Relaxed crystal structures

Ba7OTe6 (R-3), relaxed in r2SCAN+rVV10:
{"group": "R-3", "cell": {"a": 12.742, "c": 11.84}, "sites": [["O", "3a", 0, 0, 0], ["Ba", "3b", 0, 0, 0.5], ["Ba", "18f", 0.0432, 0.2131, 0.1506], ["Te", "18f", 0.4251, 0.1348, -0.0027]]}

Ba3O2Te (I4/mmm), relaxed in r2SCAN+rVV10:
{"group": "I4/mmm", "cell": {"a": 5.076, "c": 13.309}, "sites": [["Ba", "2a", 0, 0, 0], ["Te", "2b", 0, 0, 0.5], ["Ba", "4d", 0, 0.5, 0.25], ["O", "4e", 0, 0, 0.1918]]}

Ba3O2Te (Immm), relaxed in r2SCAN+rVV10:
{"group": "Immm", "cell": {"a": 4.657, "b": 5.43, "c": 13.482}, "sites": [["Ba", "2a", 0, 0, 0], ["Te", "2c", 0.5, 0.5, 0], ["Ba", "4j", 0.5, 0, 0.2805], ["O", "4i", 0, 0, 0.1916]]}

Sr3O2Te (Immm), relaxed in r2SCAN+rVV10:
{"group": "Immm", "cell": {"a": 4.41, "b": 5.063, "c": 12.731}, "sites": [["Sr", "2a", 0, 0, 0], ["Te", "2c", 0.5, 0.5, 0], ["Sr", "4j", 0.5, 0, 0.2801], ["O", "4i", 0, 0, 0.192]]}

Ba3O2Te (Cmcm), relaxed in r2SCAN+rVV10:
{"group": "Cmcm", "cell": {"a": 10.175, "b": 11.737, "c": 6.275}, "sites": [["Te", "4c", 0, 0.6776, 0.25], ["O", "8e", 0.16, 0, 0], ["Ba", "4c", 0, 0.1007, 0.25], ["Ba", "8g", 0.2858, 0.8928, 0.25]]}

Ba3O2Te (Cmcm), relaxed in r2SCAN+rVV10:
{"group": "Cmcm", "cell": {"a": 4.732, "b": 27.742, "c": 5.397}, "sites": [["O", "4c", 0, 0.0961, 0.25], ["O", "4c", 0, 0.4609, 0.25], ["Ba", "4c", 0, 0.9176, 0.25], ["Ba", "4c", 0, 0.5533, 0.25], ["Ba", "4c", 0, 0.1869, 0.25], ["Te", "4c", 0, 0.3172, 0.25]]}
